Relaxed surfaces of Cu2CdSnS4 (I-4)

Miller indices refer to the conventional cell with roughly a = 5.5 Å, c = 11.2 Å. A slab's termination, or an adsorbate's site, needn't be the most stable one. Unless it was free, the lattice is the bulk crystal's, which may come from another functional.

A (101) slab (3 Cd, 6 Cu, 12 S and 3 Sn atoms), relaxed in r2SCAN with the first 10 atoms held:
24
Lattice="5.5166 0 0 -2.7583 6.2158 0 0 0 28.7222" pbc="T T F"
Cu 2.758 2.496 11.645
S 1.332 0.735 12.134
Cd 0 4.992 12.881
S 3.978 3.083 13.527
Sn 0 1.272 14.117
S 1.426 5.585 14.892
Cu 2.758 3.768 15.353
S 1.539 1.9 15.914
Cu 2.758 0.048 16.589
S -1.426 4.503 17.077
S 1.185 3.129 7.191
Cd 2.454 1.405 8.35
S -1.547 5.489 8.542
Sn 0.005 3.758 9.125
S 4.248 1.823 10.019
Cu -2.7 6.168 10.361
S 1.526 4.346 10.995
Cd 0.019 2.559 17.795
S 4.006 0.619 18.458
Sn 2.813 5.036 19.097
Cu 2.409 0.936 19.945
S 1.517 3.053 19.868
Cu -0.032 4.307 20.65
S -1.545 5.722 21.144

A (110) slab (6 Cd, 12 Cu, 24 S and 6 Sn atoms), relaxed in r2SCAN:
48
Lattice="7.8016 0 0 0 11.1406 0 0 0 26.0825" pbc="T T F"
S 0.005 9.897 7.022
S 1.649 3.383 7.906
Cu 1.188 8.397 7.929
Sn 5.649 9.101 7.94
Cu 7.603 0.028 8.919
S 5.885 1.525 9.056
Cu 2.836 4.776 9.144
Cd 0.124 5.366 9.062
S 5.926 6.875 9.066
S 2.318 6.998 9.059
S 1.546 1.661 9.183
Cd 3.684 0.382 9.316
Cu 5.934 8.377 10.82
S 7.801 9.838 10.885
S 3.751 4.033 11.044
Sn 5.841 2.765 11.129
Sn 1.995 8.395 11.06
Cu 1.828 2.644 11.23
S 4.036 9.782 11.158
S 0.034 4.133 11.325
S 5.993 7.082 12.854
Cu 3.99 0.019 13.001
Cd 3.955 5.599 13.017
S 1.8 6.941 13.016
Cd 7.748 0.028 13.065
S 2.101 1.371 13.067
Cu 7.712 5.589 13.081
S 5.71 1.512 13.228
S 3.867 9.703 14.757
S 7.667 4.211 14.925
Cu 2.073 8.214 14.852
Sn 1.906 2.825 15.022
Sn 5.862 8.336 14.954
S 0.15 9.603 15.039
S 3.902 4.268 15.197
Cu 5.769 2.807 15.262
Cd 0.217 5.952 16.766
S 2.354 7.231 16.899
Cu 1.064 10.346 16.939
S 5.777 1.305 17.016
S 1.583 1.428 17.023
S 5.818 7.095 17.026
Cd 3.777 10.937 17.021
Cu 4.099 5.598 17.164
Sn 6.053 3.53 18.142
Cu 2.713 2.826 18.153
S 2.252 8.954 18.177
S 3.895 4.326 19.06

A (101) slab (6 Cd, 12 Cu, 24 S and 6 Sn atoms), relaxed in r2SCAN with the first 22 atoms held:
48
Lattice="6.8003 0 0 -2.3252 10.0848 0 0 0 29.2111" pbc="T T F"
S 3.35 2.865 11.459
S -1.212 7.907 11.459
Cu 1.163 2.502 12.134
Cu 3.4 7.544 12.134
S 0.132 4.519 12.623
S 2.369 9.562 12.623
Cd 4.563 4.011 13.37
Cd 0 9.053 13.37
S 1.204 1.149 14.016
S 3.442 6.192 14.016
Sn 5.725 0.477 14.606
Sn 1.163 5.519 14.606
S 4.527 2.466 15.381
S -0.036 7.509 15.381
Cu 2.325 1.986 15.841
Cu 4.563 7.028 15.841
S 1.113 3.858 16.403
S 3.35 8.9 16.403
Cu 5.725 3.495 17.077
Cu 1.163 8.537 17.077
S 2.457 0.47 17.566
S 4.695 5.512 17.566
S 4.703 8.852 7.54
S 2.416 3.764 7.608
Cu 3.05 1.807 8.114
Cd 2.709 8.081 8.656
Cd 0.296 3.251 8.868
S -1.104 5.273 8.951
S 1.173 10.075 9.112
Sn -1.164 9.511 9.627
Sn 3.525 4.547 9.693
S 2.184 6.478 10.435
S -0.031 1.422 10.467
Cu 4.545 1.002 10.928
Cu -0.059 5.997 10.873
Cd 2.374 4.927 18.411
Cd -2.199 9.992 18.373
S 5.767 2.089 18.89
S 1.167 7.119 18.87
Sn 3.479 1.503 19.597
Sn -1.065 6.346 19.652
Cu 0.091 3.403 20.307
Cu 2.124 8.45 20.349
S 4.42 8.357 20.33
S 2.282 3.428 20.405
Cu -0.603 9.303 21.064
S 3.633 0.039 21.535
S -1.012 4.917 21.47

A (112) slab (4 Cd, 8 Cu, 16 S and 4 Sn atoms), relaxed in r2SCAN with the first 16 atoms held:
32
Lattice="6.8003 0 0 0 7.8016 0 0 0 24.8661" pbc="T T F"
S 2.369 3.821 10.385
S 5.679 5.998 10.403
S 5.588 1.804 10.534
S 2.202 0.08 10.625
Cu 0 0 11.286
Cu 3.4 1.95 11.286
Cd 0 3.901 11.286
Sn 3.4 5.851 11.286
S 3.442 2.097 13.599
S 0.132 7.722 13.58
S 3.35 5.705 13.729
S 6.764 3.981 13.82
Cd 4.563 0 14.481
Sn 1.163 1.95 14.481
Cu 4.563 3.901 14.481
Cu 1.163 5.851 14.481
S 4.623 7.702 7.217
S 1.09 2.086 7.279
S 4.409 3.963 7.389
S 0.965 5.637 7.44
Sn 5.599 1.956 8.044
Cu 2.222 3.932 8.047
Cu 5.644 5.786 8.027
Cd 2.195 7.722 7.969
S 4.803 3.999 16.814
S 1.065 6.101 16.791
S 4.567 0.101 17.048
S 1.147 1.916 16.958
Cu 2.38 0.043 17.073
Cu 5.706 1.992 17.061
Cd 2.397 4.09 17.074
Sn 5.748 5.945 18.238

A (123) slab (5 Cd, 10 Cu, 20 S and 5 Sn atoms), relaxed in r2SCAN with the first 15 atoms held:
40
Lattice="6.8003 0 0 -2.2376 12.1308 0 0 0 24.2857" pbc="T T F"
Cu 2.325 1.683 10.272
S 3.446 3.656 10.648
Cu 3.488 11.933 10.786
S 0.124 1.78 10.931
Cd 0.088 10.051 11.3
S 3.538 0.141 11.473
Sn 3.488 8.169 11.814
S 4.519 10.365 12.147
Cu 0.088 6.288 12.327
S 1.209 8.261 12.703
Cu 3.488 4.406 12.841
S 4.686 6.385 12.986
Cd 0.088 2.525 13.355
S 1.3 4.746 13.528
Sn 3.488 0.643 13.869
Sn -1.024 11.105 7.223
S 5.61 3.262 7.37
Cd 4.498 1.079 7.719
S 2.092 1.165 8.033
S 3.58 11.283 8.571
S 0.113 9.384 8.837
Cu 2.293 9.53 8.773
Cu -1.067 7.585 9.275
S 3.512 7.718 9.357
Cd 2.34 5.544 9.575
Sn 5.736 3.552 9.691
S -0.061 5.774 10.073
S 4.52 2.855 14.155
Cu 4.46 10.696 14.448
S 1.163 0.661 14.692
Cu 1.165 9.103 14.915
S 2.363 11.068 15.136
Cd 4.616 7.237 15.526
S -0.951 9.371 15.476
Sn 1.186 5.38 15.942
Cu 1.686 2.137 16.14
Cu 4.257 3.87 16.111
S 2.205 7.539 16.239
S 5.728 5.361 16.803
S 2.38 3.764 17.317
